Relaxed structures from a DFT study of interstitial H near the interface of SiO2 on Si0.75Ge0.25(001) strained to Si

They can include metastable forms and reference structures, such as a clean host or a free molecule. Learned potentials proposed many of the starting structures, and made any amorphous part.

A periodic cell (Ge20H7O69Si113, net moment 1 μB), relaxed in r2SCAN:
209
Lattice="10.8886 0 0 0 10.8886 0 0.5327 0.1803 30.2467" pbc="T T T"
O 2.819 8.212 0.15
O 8.322 2.724 0.265
Si 4.403 4.117 0.624
Si 1.661 7.115 0.589
Si 3.943 9.333 0.623
Si 1.286 1.308 0.713
Si 9.149 9.123 0.738
Si 7.248 1.578 0.778
Si 7.457 7.394 0.757
Si 9.422 3.801 0.868
Si 2.815 5.423 1.836
Si 5.583 8.216 1.941
Si 2.832 0.058 1.964
Si 8.306 5.544 1.988
Si 0.098 8.215 1.961
Si 5.677 2.783 2.058
Si 8.295 10.859 2.099
Si 0.044 2.623 2.185
Si 4.215 1.414 3.328
Si 1.504 4.085 3.317
Si 4.205 6.784 3.253
Si 1.473 9.568 3.336
Si 6.989 4.164 3.408
Si 9.702 6.822 3.379
Si 6.855 9.56 3.409
Si 9.615 1.287 3.524
Si 2.872 8.183 4.647
Si 2.876 2.772 4.711
Si 8.299 8.199 4.714
Ge 5.511 0.033 4.789
Si 8.31 2.767 4.781
Ge 0.143 5.423 4.759
Ge 5.526 5.46 4.751
Ge 0.128 10.829 4.841
Ge 1.539 6.846 6.128
Ge 6.946 6.85 6.146
Si 4.156 9.508 6.137
Ge 1.522 1.405 6.151
Ge 6.932 1.419 6.178
Si 4.188 4.088 6.161
Si 9.664 4.07 6.178
Si 9.613 9.488 6.193
Si 8.305 5.438 7.521
Si 2.868 5.457 7.542
Si 5.545 8.203 7.528
Si 11.006 8.162 7.532
Si 2.847 10.881 7.531
Si 8.295 10.896 7.547
Si 11.016 2.735 7.557
Si 5.549 2.766 7.551
Si 4.188 1.387 8.873
Si 9.64 1.378 8.918
Si 1.514 4.078 8.895
Si 6.951 4.091 8.901
Si 4.207 6.838 8.91
Si 9.654 6.798 8.882
Si 1.48 9.522 8.888
Si 6.918 9.543 8.895
Si 8.297 8.169 10.22
Si 2.883 2.746 10.271
Si 8.301 2.753 10.294
Ge 5.574 5.446 10.292
Ge 11.004 5.41 10.274
Si 2.852 8.207 10.276
Ge 5.527 10.917 10.272
Ge 10.997 10.866 10.297
Si 9.598 9.478 11.648
Ge 1.536 1.377 11.681
Ge 6.895 1.421 11.706
Si 4.221 4.074 11.695
Si 9.657 4.068 11.707
Ge 1.515 6.799 11.676
Ge 6.979 6.837 11.698
Si 4.167 9.573 11.684
Si 11.04 2.722 13.05
Si 10.938 8.11 13.012
Si 5.559 8.241 12.998
Si 8.228 10.828 12.991
Si 2.913 5.438 13.069
Si 8.336 5.436 13.098
Si 2.86 10.909 13.136
Si 5.538 2.787 13.163
Si 9.613 1.291 14.258
Si 1.421 9.437 14.32
Si 1.556 4.061 14.408
Si 4.271 6.891 14.373
Si 6.882 9.53 14.432
Si 6.979 4.137 14.505
Si 9.648 6.803 14.502
Si 4.186 1.423 14.562
Si 10.899 10.752 15.599
Si 8.377 2.653 15.705
Si 2.809 8.165 15.702
Ge 11.091 5.412 15.82
Ge 5.771 5.742 15.842
Si 8.27 8.218 15.809
Si 3.026 2.978 15.943
Ge 5.582 10.921 15.907
O 1.071 0.88 16.329
Si 10.078 3.618 16.987
Si 4.209 4.605 17.08
Si 1.817 6.578 17.12
Si 3.961 9.617 17.098
Si 9.416 9.753 17.101
Si 7.302 1.163 17.154
O 2.322 2.633 17.446
Si 0.816 2.013 17.46
Ge 6.937 7.176 17.502
O 3.029 5.608 17.649
O 8.372 10.907 17.655
H 3.032 10.541 17.807
O 5.017 3.98 18.348
H 9.645 3.987 18.347
O 1.107 7.22 18.437
O 9.993 8.969 18.427
O 6.804 2.011 18.457
Si 5.337 8.558 18.611
O 0.341 1.243 18.802
Si 6.316 3.409 19.112
O 7.545 4.476 19.157
O 9.593 6.412 19.178
Si 10.632 7.669 19.169
Si 8.012 6.029 19.382
O 5.948 9.833 19.472
O 4.732 7.521 19.741
Si 10.911 1.22 20.38
O 5.837 3.117 20.61
O 9.313 1.133 20.705
O 11.038 8.117 20.668
O 4.664 0.782 21.016
O 0.627 2.575 20.999
O 7.763 6.337 20.972
Si 5.631 10.383 20.969
O 0.695 10.755 20.981
O 3.254 2.94 21.237
Si 4.534 7.646 21.351
Si 4.724 2.335 21.473
Si 10.937 9.414 21.627
O 7.03 10.841 21.616
O 1.553 4.899 21.736
O 3.015 7.209 21.694
Si 8.589 0.222 21.848
O 4.882 9.181 21.767
Si 1.801 3.285 21.851
O 9.357 9.687 21.894
O 5.52 6.67 22.167
Si 7.015 6.12 22.401
Si 2.34 6.034 22.584
O 6.996 4.56 22.861
O 5.237 2.518 22.998
O 0.804 9.139 23.019
O 8.764 0.975 23.262
O 3.526 5.248 23.342
O 1.815 2.713 23.363
O 7.684 6.979 23.604
H 9.972 4.035 23.745
O 1.375 6.678 23.702
Si 6.219 3.505 23.83
H 1.059 2.792 23.95
Si 0.671 8.043 24.197
O 10.02 7.714 24.46
Si 8.123 1.225 24.719
O 7.244 2.579 24.67
O 5.362 4.353 24.906
Si 3.96 5.149 24.884
Si 8.578 7.222 24.931
O 7.232 10.821 25.154
O 4.149 6.635 25.488
O 1.328 8.61 25.541
O 2.78 4.359 25.635
O 9.374 1.463 25.719
O 8.71 5.817 25.746
O 7.98 8.38 25.905
O 5.466 8.885 25.976
H 2.824 10.586 26.062
Si 6.922 9.583 26.165
O 0.779 2.741 26.314
Si 4.58 7.687 26.635
Si 2.151 9.431 26.664
Si 2.057 3.604 26.84
Si 10.194 2.265 26.852
O 9.38 3.624 27.212
Si 8.977 5.201 27.222
O 3.264 8.393 27.268
O 3.128 2.619 27.546
O 5.302 4.164 27.649
O 5.423 6.847 27.749
O 6.977 10.215 27.663
O 1.123 9.963 27.799
O 1.609 4.736 27.892
O 10.194 6.051 27.904
O 5.384 1.457 27.962
O 10.411 1.222 28.077
O 7.617 5.363 28.072
Si 4.574 2.83 28.235
Si 6.03 5.457 28.326
Si 6.171 0.253 28.721
Si 0.569 5.555 28.803
Si 11.048 10.792 28.798
O 9.92 9.79 29.407
O 1.381 6.769 29.498
O 5.118 10.205 29.525
H 7.707 7.329 29.571
O 7.221 0.963 29.714
O 4.421 3.126 29.825
O 10.873 4.528 29.89
O 5.761 5.38 29.931
H 2.334 2.445 29.976
O 0.973 0.368 30.11

A periodic cell (Ge20H7O69Si113, charge -1), relaxed in r2SCAN:
209
Lattice="10.8886 0 0 0 10.8886 0 0.5327 0.1803 30.2467" pbc="T T T"
O 8.349 2.66 0.247
O 2.83 8.145 0.169
Si 4.433 4.034 0.63
Si 1.679 7.035 0.583
Si 3.954 9.265 0.635
Si 1.285 1.235 0.71
Si 7.273 1.509 0.748
Si 7.461 7.329 0.748
Si 9.155 9.05 0.736
Si 9.473 3.729 0.819
Si 2.845 5.362 1.835
Si 8.338 5.477 1.946
Si 0.11 8.147 1.948
Si 5.598 8.157 1.946
Si 2.838 10.884 1.962
Si 5.703 2.703 2.053
Si 8.313 10.802 2.088
Si 0.067 2.574 2.182
Si 4.222 1.359 3.322
Si 1.518 4.042 3.313
Si 4.215 6.734 3.255
Si 1.475 9.511 3.327
Si 7.012 4.11 3.38
Si 9.706 6.767 3.362
Si 6.864 9.518 3.402
Si 9.625 1.242 3.513
Si 2.878 8.139 4.643
Si 2.887 2.73 4.704
Ge 5.549 5.411 4.733
Si 8.307 8.156 4.701
Si 8.322 2.726 4.77
Ge 0.15 5.383 4.751
Ge 0.136 10.786 4.831
Ge 5.517 10.876 4.785
Ge 1.522 1.372 6.141
Si 4.196 4.057 6.148
Ge 1.536 6.815 6.122
Ge 6.947 6.817 6.135
Si 4.155 9.474 6.132
Ge 6.932 1.39 6.166
Si 9.666 4.037 6.17
Si 9.612 9.455 6.182
Si 5.551 2.742 7.542
Si 11.018 2.708 7.549
Si 2.872 5.431 7.531
Si 8.307 5.414 7.512
Si 11.006 8.138 7.525
Si 5.545 8.175 7.519
Si 2.848 10.856 7.523
Si 8.295 10.87 7.536
Si 4.182 1.373 8.862
Si 9.634 1.361 8.909
Si 1.511 4.061 8.885
Si 6.946 4.077 8.891
Si 4.2 6.821 8.903
Si 9.647 6.783 8.874
Si 1.473 9.507 8.88
Si 6.911 9.527 8.884
Si 8.29 8.16 10.212
Si 2.88 2.736 10.262
Si 8.295 2.745 10.284
Ge 5.57 5.436 10.285
Ge 11 5.401 10.263
Si 2.844 8.197 10.269
Ge 5.523 10.908 10.261
Ge 10.992 10.857 10.29
Si 9.583 9.478 11.639
Ge 1.523 1.38 11.673
Ge 6.88 1.425 11.696
Si 4.207 4.074 11.687
Si 9.643 4.072 11.696
Ge 1.498 6.799 11.67
Ge 6.963 6.841 11.693
Si 4.153 9.575 11.672
Si 11.029 2.734 13.039
Si 10.92 8.114 13.006
Si 5.542 8.253 12.991
Si 8.216 10.839 12.979
Si 2.897 5.442 13.062
Si 8.323 5.444 13.092
Si 2.849 10.916 13.128
Si 5.525 2.796 13.158
Si 9.596 1.312 14.243
Si 1.399 9.452 14.309
Si 1.532 4.078 14.406
Si 4.244 6.908 14.361
Si 6.861 9.556 14.418
Si 6.958 4.16 14.501
Si 9.624 6.819 14.503
Si 4.166 1.441 14.556
Si 10.879 10.776 15.585
Si 8.365 2.678 15.69
Si 2.779 8.179 15.694
Ge 11.071 5.432 15.823
Ge 5.749 5.78 15.829
Si 8.239 8.246 15.796
Si 2.996 2.994 15.941
Ge 5.561 10.944 15.901
O 1.044 0.897 16.331
Si 10.065 3.634 16.988
Si 7.285 1.198 17.144
Si 4.184 4.634 17.058
Si 1.787 6.607 17.135
Si 3.917 9.651 17.077
Si 9.396 9.782 17.081
O 2.298 2.645 17.441
Si 0.79 2.021 17.476
Ge 6.888 7.242 17.489
O 3.006 5.635 17.639
O 8.357 10.94 17.629
H 2.974 10.593 17.738
O 5.018 3.996 18.29
H 9.64 4.02 18.343
O 6.824 2.073 18.432
O 9.991 9.014 18.395
O 1.078 7.248 18.451
Si 5.297 8.636 18.611
O 11.177 1.257 18.808
O 7.565 4.571 19.011
Si 6.346 3.493 19.061
O 9.552 6.492 19.191
Si 10.607 7.731 19.185
Si 7.963 6.116 19.365
O 5.926 9.952 19.373
O 4.719 7.644 19.785
Si 10.957 1.306 20.419
O 5.936 3.31 20.571
O 10.995 8.218 20.67
O 4.743 1.045 20.822
O 9.377 1.292 20.828
Si 5.609 10.59 20.848
O 0.811 2.652 20.883
O 7.611 6.434 20.909
O 0.717 10.825 21.01
O 3.393 3.142 21.352
Si 4.501 7.918 21.388
Si 4.874 2.524 21.497
O 7.048 10.91 21.484
O 4.671 9.513 21.622
O 1.635 5.031 21.703
Si 10.917 9.504 21.659
Si 1.877 3.414 21.835
O 3.038 7.35 21.771
Si 8.56 0.35 21.9
O 9.356 9.822 21.942
O 5.612 7.247 22.311
Si 6.898 6.269 22.396
Si 2.398 6.127 22.623
O 6.427 4.807 22.704
O 5.486 2.506 22.971
O 0.776 9.172 23.039
O 8.561 1.062 23.332
O 1.565 2.837 23.307
O 3.571 5.319 23.382
O 7.844 6.898 23.575
O 1.392 6.727 23.734
Si 6.481 3.508 23.905
H 7.957 3.72 23.885
H 2.047 3.195 24.063
Si 0.692 8.09 24.234
O 10.061 7.773 24.608
Si 7.95 1.111 24.84
Si 4.043 5.04 24.899
O 6.799 2.185 25.041
O 5.461 4.328 24.965
Si 8.641 7.115 24.955
O 7.355 10.5 25.142
O 2.826 4.104 25.506
O 1.428 8.693 25.525
O 8.856 5.692 25.719
O 4.043 6.466 25.668
O 9.28 1.381 25.772
O 7.926 8.109 26.033
O 5.443 8.728 26.013
Si 6.926 9.376 26.2
H 2.94 10.591 26.234
O 0.775 2.622 26.35
Si 4.545 7.571 26.72
Si 2.21 9.42 26.728
Si 10.166 2.17 26.845
Si 2.06 3.502 26.792
Si 9.01 5.117 27.215
O 9.412 3.548 27.271
O 3.257 8.331 27.353
O 3.113 2.564 27.588
O 5.301 4.09 27.687
O 6.951 10.092 27.675
O 1.632 4.73 27.757
O 5.401 6.777 27.86
O 1.145 9.91 27.853
O 5.364 1.372 27.996
O 7.625 5.313 28.023
O 10.189 5.981 27.963
O 10.392 1.143 28.098
Si 4.572 2.755 28.248
Si 6.053 5.375 28.341
Si 6.176 11.055 28.712
Si 0.612 5.468 28.761
Si 11.034 10.73 28.814
O 9.913 9.706 29.409
O 1.425 6.665 29.495
H 7.702 7.28 29.562
O 5.13 10.138 29.552
O 7.243 0.882 29.697
O 4.416 3.052 29.848
H 2.331 2.342 29.947
O 10.979 4.397 29.856
O 5.844 5.267 29.962
O 0.917 0.301 30.163

A periodic cell (Ge20H7O69Si113, charge +1), relaxed in HSE06:
209
Lattice="10.8886 0 0 0 10.8886 0 0.5327 0.1803 30.2467" pbc="T T T"
O 2.83 8.193 0.17
O 8.327 2.71 0.271
Si 1.678 7.1 0.627
Si 1.298 1.285 0.723
Si 4.425 4.115 0.65
Si 3.947 9.315 0.654
Si 7.261 1.562 0.794
Si 7.47 7.383 0.795
Si 9.163 9.103 0.777
Si 9.438 3.78 0.863
Si 2.836 5.416 1.862
Si 2.826 0.031 1.985
Si 8.326 5.524 1.995
Si 0.11 8.196 1.989
Si 5.593 8.206 1.963
Si 5.686 2.761 2.07
Si 8.304 10.848 2.116
Si 0.056 2.608 2.184
Si 4.213 1.4 3.336
Si 1.513 4.07 3.324
Si 4.215 6.779 3.275
Si 7 4.149 3.412
Si 9.707 6.806 3.393
Si 1.477 9.55 3.361
Si 6.861 9.552 3.423
Si 9.622 1.282 3.531
Si 2.88 2.76 4.718
Si 2.877 8.171 4.664
Si 8.303 8.188 4.719
Si 8.315 2.757 4.786
Ge 0.15 5.408 4.767
Ge 5.537 5.447 4.757
Ge 5.511 10.912 4.798
Ge 0.129 10.821 4.851
Ge 1.54 6.835 6.138
Si 4.156 9.5 6.147
Ge 1.523 1.398 6.158
Ge 6.932 1.413 6.181
Si 4.19 4.079 6.163
Si 9.665 4.059 6.183
Ge 6.949 6.842 6.153
Si 9.61 9.479 6.197
Si 2.87 5.446 7.546
Si 8.307 5.429 7.522
Si 5.543 8.195 7.53
Si 11.003 8.155 7.533
Si 2.846 10.872 7.534
Si 8.293 10.887 7.548
Si 11.013 2.726 7.56
Si 5.547 2.76 7.552
Si 4.183 1.383 8.869
Si 9.634 1.372 8.915
Si 1.511 4.07 8.892
Si 6.949 4.085 8.897
Si 4.202 6.834 8.909
Si 9.649 6.793 8.879
Si 1.475 9.516 8.885
Si 6.914 9.536 8.892
Si 8.29 8.163 10.212
Si 2.878 2.74 10.264
Si 8.295 2.748 10.287
Ge 5.569 5.44 10.286
Ge 11 5.405 10.266
Si 2.845 8.203 10.27
Ge 5.521 10.911 10.265
Ge 10.991 10.862 10.291
Si 9.588 9.473 11.635
Ge 1.527 1.376 11.674
Ge 6.885 1.418 11.697
Si 4.21 4.068 11.684
Si 9.648 4.068 11.696
Ge 1.508 6.794 11.668
Ge 6.969 6.836 11.69
Si 4.154 9.572 11.675
Si 11.029 2.727 13.038
Si 10.927 8.107 12.995
Si 5.541 8.239 12.984
Si 8.218 10.822 12.975
Si 5.523 2.781 13.149
Si 2.904 5.431 13.059
Si 8.326 5.433 13.084
Si 2.849 10.907 13.127
Si 9.6 1.293 14.233
Si 1.406 9.436 14.302
Si 1.541 4.066 14.399
Si 4.251 6.891 14.358
Si 6.862 9.531 14.409
Si 4.168 1.425 14.549
Si 6.963 4.134 14.48
Si 9.635 6.805 14.482
Si 10.882 10.756 15.567
Si 8.359 2.652 15.672
Si 2.784 8.158 15.687
Ge 11.078 5.424 15.806
Ge 5.752 5.734 15.818
Si 8.253 8.222 15.776
Si 3.005 2.979 15.931
Ge 5.563 10.917 15.887
O 1.056 0.874 16.306
Si 10.057 3.621 16.949
Si 7.283 1.168 17.123
Si 4.181 4.612 17.066
Si 1.795 6.587 17.125
Si 3.945 9.605 17.074
Si 9.392 9.763 17.062
Si 0.792 2.015 17.418
O 2.298 2.628 17.429
Ge 6.93 7.166 17.465
O 3.01 5.618 17.645
O 8.354 10.915 17.627
H 3.031 10.518 17.812
O 4.998 3.993 18.338
H 9.621 3.983 18.31
O 6.785 2.023 18.428
O 9.97 8.974 18.383
O 1.093 7.237 18.451
Si 5.328 8.539 18.572
O 11.191 1.246 18.76
Si 6.3 3.416 19.078
Si 10.607 7.698 19.15
O 7.528 4.478 19.16
O 9.583 6.429 19.178
Si 8.006 6.031 19.347
O 5.924 9.832 19.421
O 4.769 7.518 19.748
Si 10.923 1.266 20.336
O 5.815 3.114 20.586
O 9.332 1.228 20.718
O 10.952 8.192 20.657
O 0.678 2.619 20.901
Si 5.636 10.387 20.906
O 4.64 0.767 20.987
O 7.763 6.331 20.953
O 0.688 10.807 20.965
O 3.26 2.948 21.349
Si 4.579 7.665 21.345
Si 4.718 2.31 21.432
O 7.037 10.884 21.512
O 1.604 4.97 21.637
Si 10.921 9.482 21.622
O 3.059 7.265 21.711
Si 8.564 0.319 21.811
Si 1.764 3.353 21.822
O 4.949 9.191 21.762
O 9.373 9.828 21.996
O 5.541 6.679 22.194
Si 7.045 6.15 22.38
Si 2.34 6.086 22.539
O 7.004 4.574 22.878
O 5.311 2.451 22.966
O 0.809 9.172 22.994
O 8.546 1.15 23.221
O 1.443 2.86 23.324
O 3.482 5.26 23.347
O 7.744 6.967 23.588
Si 6.123 3.57 23.749
O 1.362 6.706 23.655
H 1.868 3.285 24.073
Si 0.693 8.08 24.172
O 10.048 7.762 24.491
Si 8.125 1.147 24.742
O 7.139 2.615 24.835
O 5.29 4.328 24.883
Si 3.878 5.146 24.891
Si 8.615 7.229 24.925
O 7.2 10.803 25.176
O 1.394 8.639 25.493
O 2.711 4.25 25.557
O 4.073 6.582 25.562
O 9.341 1.483 25.707
H 7.04 2.958 25.738
O 8.741 5.823 25.737
O 7.977 8.378 25.885
O 5.454 8.823 25.986
H 2.853 10.607 26.116
Si 6.895 9.536 26.192
O 0.771 2.713 26.436
Si 4.546 7.658 26.679
Si 2.151 9.444 26.67
Si 10.172 2.25 26.887
Si 2.06 3.583 26.882
O 9.308 3.605 27.163
Si 9.007 5.215 27.219
O 3.246 8.395 27.29
O 3.188 2.639 27.532
O 5.414 4.116 27.64
O 6.95 10.192 27.667
O 5.401 6.808 27.766
O 1.073 9.96 27.76
O 1.68 4.768 27.887
O 10.252 6.012 27.881
O 5.416 1.448 27.968
O 10.312 1.163 28.066
O 7.646 5.409 28.053
Si 4.618 2.825 28.256
Si 6.065 5.447 28.349
Si 6.173 0.233 28.755
Si 0.607 5.535 28.821
Si 11.022 10.767 28.802
O 9.933 9.754 29.438
O 1.391 6.74 29.539
H 7.726 7.332 29.604
O 5.116 10.201 29.55
O 7.236 0.946 29.72
O 4.433 3.151 29.82
O 10.878 4.473 29.849
O 5.798 5.356 29.939
H 2.397 2.421 30.015
O 0.983 0.396 30.056

A periodic cell (Ge20H7O69Si113, net moment 1 μB), relaxed in HSE06:
209
Lattice="10.8886 0 0 0 10.8886 0 0.5327 0.1803 30.2467" pbc="T T T"
O 2.828 8.19 0.184
O 8.33 2.711 0.281
Si 1.671 7.095 0.619
Si 1.291 1.27 0.725
Si 4.414 4.123 0.651
Si 3.946 9.313 0.655
Si 7.254 1.564 0.782
Si 7.469 7.378 0.791
Si 9.159 9.107 0.768
Si 9.447 3.777 0.862
Si 2.829 5.418 1.869
Si 2.827 0.028 1.99
Si 8.329 5.521 1.994
Si 0.106 8.197 1.983
Si 5.593 8.2 1.962
Si 5.685 2.767 2.065
Si 8.298 10.849 2.11
Si 0.058 2.601 2.19
Si 4.217 1.401 3.334
Si 1.513 4.066 3.327
Si 4.215 6.776 3.277
Si 7.003 4.146 3.41
Si 9.709 6.805 3.391
Si 1.477 9.545 3.361
Si 6.862 9.549 3.421
Si 9.62 1.276 3.531
Si 2.884 2.758 4.719
Si 2.88 8.169 4.667
Si 8.305 8.186 4.719
Si 8.318 2.754 4.787
Ge 0.15 5.406 4.768
Ge 5.54 5.443 4.756
Ge 5.513 10.91 4.796
Ge 0.129 10.816 4.851
Ge 1.544 6.83 6.139
Si 4.161 9.498 6.148
Ge 1.526 1.393 6.158
Ge 6.937 1.408 6.182
Si 4.196 4.075 6.165
Si 9.669 4.056 6.185
Ge 6.952 6.838 6.153
Si 9.614 9.473 6.2
Si 2.876 5.442 7.548
Si 8.311 5.426 7.525
Si 11.009 8.15 7.535
Si 5.549 8.193 7.532
Si 2.851 10.87 7.536
Si 11.019 2.723 7.562
Si 5.553 2.755 7.554
Si 8.298 10.883 7.551
Si 4.19 1.379 8.872
Si 9.641 1.368 8.917
Si 1.519 4.066 8.895
Si 6.956 4.08 8.9
Si 4.209 6.83 8.911
Si 9.656 6.788 8.882
Si 1.482 9.51 8.887
Si 6.921 9.532 8.896
Si 8.3 8.159 10.216
Si 2.887 2.736 10.267
Si 8.303 2.743 10.291
Ge 5.578 5.436 10.288
Ge 11.008 5.402 10.271
Si 2.852 8.198 10.274
Ge 5.529 10.908 10.27
Ge 10.999 10.856 10.292
Si 9.598 9.469 11.641
Ge 1.538 1.367 11.675
Ge 6.894 1.414 11.706
Si 4.221 4.065 11.688
Si 9.657 4.061 11.7
Ge 1.516 6.791 11.676
Ge 6.98 6.83 11.694
Si 4.165 9.565 11.679
Si 11.041 2.716 13.037
Si 10.937 8.106 13.006
Si 5.554 8.234 12.989
Si 8.229 10.816 12.982
Si 2.917 5.427 13.063
Si 8.336 5.428 13.089
Si 2.861 10.9 13.131
Si 5.534 2.781 13.158
Si 9.614 1.285 14.238
Si 1.422 9.432 14.314
Si 1.556 4.052 14.394
Si 4.269 6.884 14.364
Si 6.877 9.523 14.418
Si 6.975 4.134 14.492
Si 9.642 6.8 14.488
Si 4.181 1.417 14.554
Si 10.894 10.75 15.58
Si 8.375 2.647 15.676
Si 2.808 8.155 15.693
Ge 11.092 5.41 15.792
Ge 5.771 5.741 15.835
Si 8.257 8.209 15.794
Si 3.015 2.969 15.935
Ge 5.579 10.913 15.893
O 1.057 0.871 16.324
Si 10.071 3.619 16.952
Si 7.301 1.163 17.13
Si 4.203 4.597 17.069
Si 1.813 6.569 17.107
Si 3.96 9.608 17.088
Si 9.406 9.749 17.071
Si 0.799 2.012 17.442
O 2.306 2.626 17.429
Ge 6.932 7.177 17.503
O 3.024 5.601 17.632
O 8.368 10.904 17.624
H 3.028 10.535 17.784
O 5.022 3.979 18.331
H 9.626 4.003 18.302
O 6.81 2.024 18.424
O 1.094 7.208 18.417
O 9.989 8.957 18.383
Si 5.335 8.57 18.617
O 11.189 1.258 18.781
Si 6.321 3.411 19.094
O 7.546 4.48 19.146
O 9.587 6.426 19.194
Si 10.629 7.678 19.151
Si 8.011 6.028 19.386
O 5.929 9.863 19.456
O 4.756 7.547 19.769
Si 10.916 1.268 20.367
O 5.844 3.113 20.59
O 11.046 8.165 20.632
O 9.33 1.21 20.742
O 0.669 2.627 20.92
O 4.643 0.804 21.007
O 7.75 6.322 20.974
Si 5.636 10.425 20.951
O 0.695 10.8 20.965
O 3.26 2.992 21.222
Si 4.569 7.689 21.375
Si 4.713 2.358 21.451
Si 10.927 9.458 21.593
O 7.036 10.911 21.565
O 1.598 4.98 21.659
O 3.05 7.277 21.732
Si 8.59 0.265 21.842
Si 1.795 3.362 21.802
O 4.928 9.221 21.779
O 9.347 9.725 21.835
O 5.541 6.711 22.205
Si 7.026 6.126 22.415
Si 2.337 6.094 22.568
O 6.966 4.571 22.876
O 5.204 2.542 22.982
O 0.768 9.178 22.995
O 8.734 0.944 23.291
O 1.569 2.816 23.301
H 9.894 4.269 23.346
O 3.477 5.275 23.368
O 7.734 6.966 23.605
O 1.343 6.724 23.665
Si 6.192 3.506 23.828
H 1.994 3.243 24.048
Si 0.666 8.093 24.181
O 10.028 7.773 24.514
Si 8.085 1.214 24.734
O 7.201 2.565 24.66
O 5.324 4.345 24.906
Si 3.918 5.125 24.902
Si 8.592 7.238 24.949
O 7.178 10.819 25.172
O 1.378 8.667 25.491
O 2.736 4.224 25.557
O 4.061 6.572 25.584
O 9.313 1.463 25.752
O 8.738 5.843 25.772
O 7.949 8.386 25.902
O 5.436 8.836 25.976
H 2.843 10.627 26.123
Si 6.877 9.57 26.168
O 0.757 2.698 26.406
Si 4.54 7.668 26.673
Si 2.146 9.459 26.669
Si 10.151 2.248 26.879
Si 2.03 3.58 26.86
O 9.36 3.627 27.225
Si 8.974 5.206 27.24
O 3.237 8.407 27.288
O 3.121 2.643 27.586
O 5.301 4.164 27.673
O 6.915 10.198 27.667
O 1.618 4.789 27.835
O 5.392 6.844 27.788
O 1.079 9.964 27.778
O 5.362 1.461 28.007
O 10.183 6.038 27.954
O 10.339 1.191 28.099
O 7.604 5.381 28.069
Si 4.568 2.84 28.27
Si 6.024 5.46 28.349
Si 6.152 0.247 28.744
Si 0.58 5.539 28.812
Si 11.02 10.779 28.803
O 9.925 9.759 29.437
O 1.391 6.732 29.537
H 7.724 7.318 29.604
O 5.113 10.208 29.569
O 7.222 0.949 29.72
O 4.409 3.149 29.852
O 10.915 4.472 29.879
H 2.381 2.402 30.011
O 5.775 5.375 29.953
O 0.97 0.365 30.094
